Relaxed surfaces of AlVO4 (Cmcm)

Miller indices refer to the conventional cell with roughly a = 5.5 Å, b = 8.1 Å, c = 5.8 Å. A slab's termination, or an adsorbate's site, needn't be the most stable one. Unless it was free, the lattice is the bulk crystal's, which may come from another functional.

A (010) slab (6 Al, 24 O and 6 V atoms), relaxed in r2SCAN+rVV10:
36
Lattice="5.4901 0 0 0 5.794 0 0 0 26.5954" pbc="T T F"
O 1.394 4.263 7.326
O 4.096 4.263 7.326
Al 0 4.264 8.303
V 2.745 4.263 8.36
O 0 2.779 9.29
O 0 5.751 9.287
O 2.745 2.951 9.424
O 2.745 5.575 9.424
V 0 1.367 10.177
O 1.463 1.366 11.156
O 4.027 1.366 11.156
Al 2.745 2.835 11.257
Al 2.745 5.692 11.256
O 1.479 4.263 11.447
O 4.011 4.263 11.447
V 0 4.263 12.453
O 2.745 0.058 13.143
O 2.745 2.675 13.143
O 0 2.955 13.452
O 0 5.572 13.452
V 2.745 1.366 14.142
O 1.266 1.366 15.148
O 4.224 1.366 15.148
Al 0 2.795 15.339
Al 0 5.732 15.339
O 1.282 4.263 15.439
O 4.208 4.263 15.439
V 2.745 4.264 16.418
O 0 0.054 17.171
O 0 2.678 17.171
O 2.745 2.854 17.308
O 2.745 5.676 17.306
V 0 1.366 18.235
Al 2.745 1.367 18.293
O 1.351 1.366 19.27
O 4.139 1.366 19.27

A (010) slab (6 Al, 24 O and 6 V atoms), relaxed in r2SCAN+rVV10:
36
Lattice="5.4901 0 0 0 5.794 0 0 0 26.8415" pbc="T T F"
O 0 0.122 7.325
O 0 2.775 7.325
V 0 1.448 8.217
O 1.564 1.448 9.282
O 3.926 1.448 9.282
O 1.548 4.345 9.535
O 3.942 4.345 9.535
Al 2.745 0.052 9.586
Al 2.745 2.845 9.586
V 0 4.345 10.468
O 2.745 0.111 11.431
O 2.745 2.786 11.431
O 0 3.055 11.502
O 0 5.636 11.502
V 2.745 1.448 12.388
O 1.234 1.448 13.318
O 4.256 1.448 13.318
Al 0 0 13.421
Al 0 2.897 13.421
O 1.234 4.345 13.524
O 4.256 4.345 13.524
V 2.745 4.345 14.454
O 0 0.158 15.339
O 0 2.739 15.339
O 2.745 3.008 15.41
O 2.745 5.683 15.41
V 0 1.448 16.373
O 1.548 1.448 17.306
O 3.942 1.448 17.306
Al 2.745 2.949 17.255
Al 2.745 5.742 17.255
O 1.564 4.345 17.559
O 3.926 4.345 17.559
V 0 4.345 18.625
O 0 3.019 19.516
O 0 5.672 19.516

A (112) slab (10 Al, 40 O and 10 V atoms), relaxed in r2SCAN+rVV10:
60
Lattice="4.861 0 0 -1.3395 10.7558 0 0 0 25.7338" pbc="T T F"
O 3.122 0.364 6.912
O 3.679 8.794 6.882
O 3.216 3.1 7.273
O -0.698 5.859 7.367
V 3.174 10.362 7.496
O 0.734 0.934 7.626
Al 2.297 1.7 7.822
Al 3.555 7.387 7.937
V 4.073 4.312 8.15
O 1.894 6.973 8.507
O 0.779 3.836 8.659
O 2.682 9.841 9.01
O 3.206 4.558 9.556
O -0.558 7.686 9.604
O 2.39 1.963 9.659
V 1.107 7.053 9.986
O 0.182 10.109 10.016
Al 1.707 3.781 10.262
Al 3.485 9.202 10.51
V 2.392 0.536 10.753
O 1.933 8.152 10.878
O 1.153 5.576 10.96
O 0.21 2.974 11.061
O 4.016 0.015 11.27
O 1.545 0.86 12.12
O 2.584 3.811 12.069
O -0.745 8.989 12.272
V 4.233 3.245 12.454
O 3.305 6.343 12.467
Al 0 0 12.867
Al 1.761 5.378 12.867
O 0.216 4.413 13.267
V -0.712 7.511 13.279
O 4.267 1.767 13.462
O 1.976 9.896 13.614
O 0.938 6.945 13.665
O -0.495 10.741 14.463
O 3.311 7.782 14.673
O 2.369 5.18 14.774
O 1.588 2.604 14.856
V 1.129 10.22 14.981
Al 0.037 1.554 15.223
Al 1.815 6.975 15.472
O 3.339 0.647 15.718
V 2.415 3.703 15.748
O 4.08 3.069 16.13
O 1.131 8.793 16.075
O 0.316 6.198 16.178
O 0.839 0.915 16.723
O 2.743 6.92 17.075
O 1.627 3.783 17.226
V -0.551 6.444 17.583
Al -0.034 3.369 17.797
Al 1.225 9.056 17.912
O 2.787 9.822 18.107
V 0.348 0.393 18.238
O 4.219 4.897 18.367
O 0.305 7.656 18.46
O 0.399 10.392 18.822
O -0.158 1.962 18.852

A (011) slab (10 Al, 40 O and 10 V atoms), relaxed in r2SCAN+rVV10:
60
Lattice="5.4901 0 0 0 9.8969 0 0 0 26.224" pbc="T T F"
O 0 1.224 7.046
O 0 6.221 7.345
O 1.408 8.781 7.445
O 4.082 8.781 7.445
V 0 7.915 7.861
Al 2.745 9.49 8.433
V 0 1.567 8.572
O 0 3.3 8.631
Al 0 5.017 8.581
O 1.526 0.86 9.297
O 3.965 0.86 9.297
O 0 7.823 9.54
O 2.745 3.202 9.725
O 2.745 8.147 9.683
O 1.263 5.547 9.768
O 4.227 5.547 9.768
V 2.745 4.737 10.303
Al 2.745 1.559 10.618
Al 0 6.542 10.849
V 2.745 8.261 11.315
O 2.745 9.874 11.639
O 2.745 4.691 11.946
O 1.264 7.464 11.917
O 4.226 7.464 11.917
O 1.489 2.291 11.951
O 4.001 2.291 11.951
O 0 5.072 12.048
O 0 9.796 12.063
V 0 1.483 12.522
Al 2.745 3.252 13.112
Al 0 8.201 13.112
V 0 5.022 13.702
O 0 1.433 14.176
O 0 6.605 14.161
O 2.745 1.813 14.278
O 1.489 4.213 14.273
O 4.001 4.213 14.273
O 1.264 8.938 14.306
O 4.226 8.938 14.306
O 2.745 6.528 14.585
V 2.745 8.141 14.909
Al 0 9.859 15.375
Al 2.745 4.946 15.606
V 2.745 1.768 15.921
O 1.263 0.958 16.456
O 4.227 0.958 16.456
O 2.745 3.303 16.499
O 2.745 8.255 16.541
O 0 8.579 16.684
O 1.526 5.645 16.927
O 3.965 5.645 16.927
Al 0 1.488 17.643
O 0 3.205 17.593
V 0 4.938 17.652
Al 2.745 6.912 17.791
V 0 8.486 18.363
O 1.408 7.621 18.779
O 4.082 7.621 18.779
O 0 0.283 18.879
O 0 5.281 19.178
